Relaxed surfaces of LaCuS2 (P21/c)

Miller indices refer to the conventional cell with roughly a = 6.7 Å, b = 7.4 Å, c = 7.0 Å, beta = 98.6°. A slab's termination, or an adsorbate's site, needn't be the most stable one. Unless it was free, the lattice is the bulk crystal's, which may come from another functional.

A (11-1) slab (12 Cu, 12 La and 24 S atoms), relaxed in r2SCAN:
48
Lattice="8.8715 0 0 -4.2128 8.9239 0 0 0 27.6051" pbc="T T F"
S -1.608 4.487 7.953
S 2.055 3.292 8.217
La 4.532 4.369 8.84
S 5.077 1.44 8.86
Cu 7.03 2.505 8.921
S 5.024 7.347 8.861
Cu -1.862 6.367 9.137
La 2.279 0.715 9.367
La 2.506 8.331 9.935
La 0.295 4.427 10.13
S -0.301 1.601 10.237
S -0.374 7.337 10.469
S 2.809 5.609 10.954
Cu 5.001 1.957 11.143
Cu 5.123 6.414 11.087
S 5.982 4.189 11.404
S 2.786 1.698 12.01
Cu 3.815 3.941 12.275
Cu -1.402 8.232 12.393
S 6.188 0.428 12.472
S 5.21 7.645 13.012
La -0.092 1.557 13.124
S 0.387 4.363 13.176
La 2.185 6.628 13.629
La -2.185 5.335 13.976
S -0.387 7.6 14.429
La 4.305 1.482 14.481
S 3.662 4.318 14.593
S 6.897 2.611 15.133
Cu 1.402 3.731 15.212
Cu 5.057 8.022 15.33
S 1.427 1.341 15.595
S 2.889 7.774 16.201
Cu 8.083 1.082 16.462
Cu 3.748 5.549 16.518
S -2.809 6.354 16.651
S 0.374 4.626 17.137
S 4.513 1.438 17.368
La -0.295 7.536 17.475
La 6.366 3.632 17.67
La 1.934 2.324 18.238
Cu 1.862 5.597 18.469
Cu 6.055 0.534 18.684
S 8.007 1.599 18.745
S 3.847 4.616 18.744
La 4.339 7.594 18.765
S -2.055 8.671 19.388
S 1.608 7.476 19.652

A (111) slab (12 Cu, 12 La and 24 S atoms), relaxed in r2SCAN:
48
Lattice="9.8683 0 0 4.7372 8.8825 0 0 0 27.1917" pbc="T T F"
S 4.443 7.536 8.026
S 10.763 6.395 8.469
S 7.714 2.387 8.784
S 3.024 0.025 8.91
Cu 6.311 7.062 9.138
La 5.884 0.077 9.48
La 10.074 0.906 9.548
La 3.302 5.849 9.9
La 8.983 4.868 9.95
Cu 6.299 3.216 10.274
S 11.52 3.4 10.279
Cu 3.101 1.627 10.623
S 6.186 5.423 10.661
Cu 7.745 7.899 10.977
S 12.918 8.489 11.19
S 5.112 1.892 11.66
S 9.604 6.972 11.865
S 1.649 0.442 12.241
Cu 6.987 0.942 12.607
S 8.482 3.294 12.59
S 3.204 5.464 12.837
La 11.319 3.192 13.232
La 5.78 4.11 13.421
Cu 8.813 5.44 13.457
Cu 11.201 6.567 13.735
La 4.366 7.897 13.771
La 8.695 8.816 13.96
S 6.942 6.543 14.355
Cu 8.29 2.182 14.584
S 11.533 8.713 14.601
S 3.76 2.683 14.951
S 10.41 5.036 15.327
S 10.166 1.233 15.531
S 7.097 3.518 16.001
Cu 2.401 4.109 16.215
S 3.96 6.584 16.531
Cu 2.308 1.497 16.569
S 8.494 8.607 16.913
Cu 13.716 8.791 16.918
La 11.031 7.139 17.242
La 6.845 6.158 17.292
La 5.203 2.218 17.644
La 9.393 3.048 17.712
Cu 3.836 4.945 18.054
S 2.385 3.1 18.282
S 7.563 0.738 18.407
S 9.252 5.612 18.723
S 5.703 4.472 19.166

A (11-1) slab (20 Cu, 20 La and 40 S atoms), relaxed in r2SCAN with the first 32 atoms held:
80
Lattice="8.8715 0 0 -4.2128 8.9239 0 0 0 35.9956" pbc="T T F"
La -2.208 5.336 14.044
S -0.373 7.605 14.37
La 4.334 1.513 14.492
S 3.741 4.373 14.611
S 6.916 2.606 15.136
Cu 1.528 3.623 15.131
Cu 5.014 7.947 15.328
S 1.412 1.308 15.59
S 2.801 7.713 16.21
Cu 8.07 1.074 16.473
Cu 2.685 5.398 16.67
S -2.703 6.415 16.664
S 0.472 4.648 17.19
La -0.121 7.508 17.308
S 4.586 1.415 17.431
La 6.421 3.685 17.756
La 2.005 2.393 18.239
S 3.839 4.663 18.565
La 4.334 7.494 18.687
S 7.954 1.431 18.806
Cu 5.741 0.68 19.326
S -1.956 8.587 19.331
Cu 0.355 5.004 19.523
S 1.412 7.289 19.785
S -1.858 4.771 20.406
Cu -0.801 7.056 20.668
Cu 6.897 2.456 20.865
S 1.51 3.473 20.859
S 4.685 1.705 21.385
La 4.092 4.566 21.503
S 4.586 7.397 21.626
La 1.762 0.743 21.951
S -1.6 4.486 7.958
S 2.06 3.294 8.223
La 4.541 4.367 8.847
S 5.082 1.443 8.86
Cu 7.037 2.504 8.921
S 5.032 7.345 8.874
Cu -1.855 6.364 9.142
La 2.286 0.718 9.371
La 2.512 8.333 9.924
La 0.296 4.423 10.138
S -0.295 1.599 10.237
S -0.362 7.339 10.463
S 2.818 5.593 10.94
Cu 5.002 1.966 11.143
Cu 5.128 6.407 11.102
S 5.99 4.187 11.425
S 2.79 1.691 12.018
Cu 3.819 3.935 12.308
Cu -1.412 8.236 12.375
S 6.186 0.432 12.463
S 5.192 7.644 13.025
La -0.105 1.56 13.126
S 0.398 4.365 13.21
La 2.198 6.623 13.572
La 2.015 8.38 22.424
S 8.028 1.713 22.786
La -0.341 4.518 22.87
S -0.98 7.358 22.97
S 2.239 5.647 23.533
Cu 5.625 6.766 23.621
Cu 4.607 2.143 23.687
S 5.635 4.388 23.977
S 2.436 1.891 24.571
Cu 3.424 4.112 24.852
Cu -0.916 8.595 24.893
S 5.607 0.485 25.056
S 4.575 7.664 25.533
S -0.15 4.479 25.759
La -0.742 1.655 25.858
La 1.701 6.669 26.071
La 6.139 5.361 26.625
Cu -2.804 8.639 26.853
La 3.885 1.712 27.149
Cu 1.389 3.575 27.075
S 3.344 4.636 27.136
S -0.819 7.657 27.122
S 6.366 2.785 27.773
S 1.154 1.592 28.037
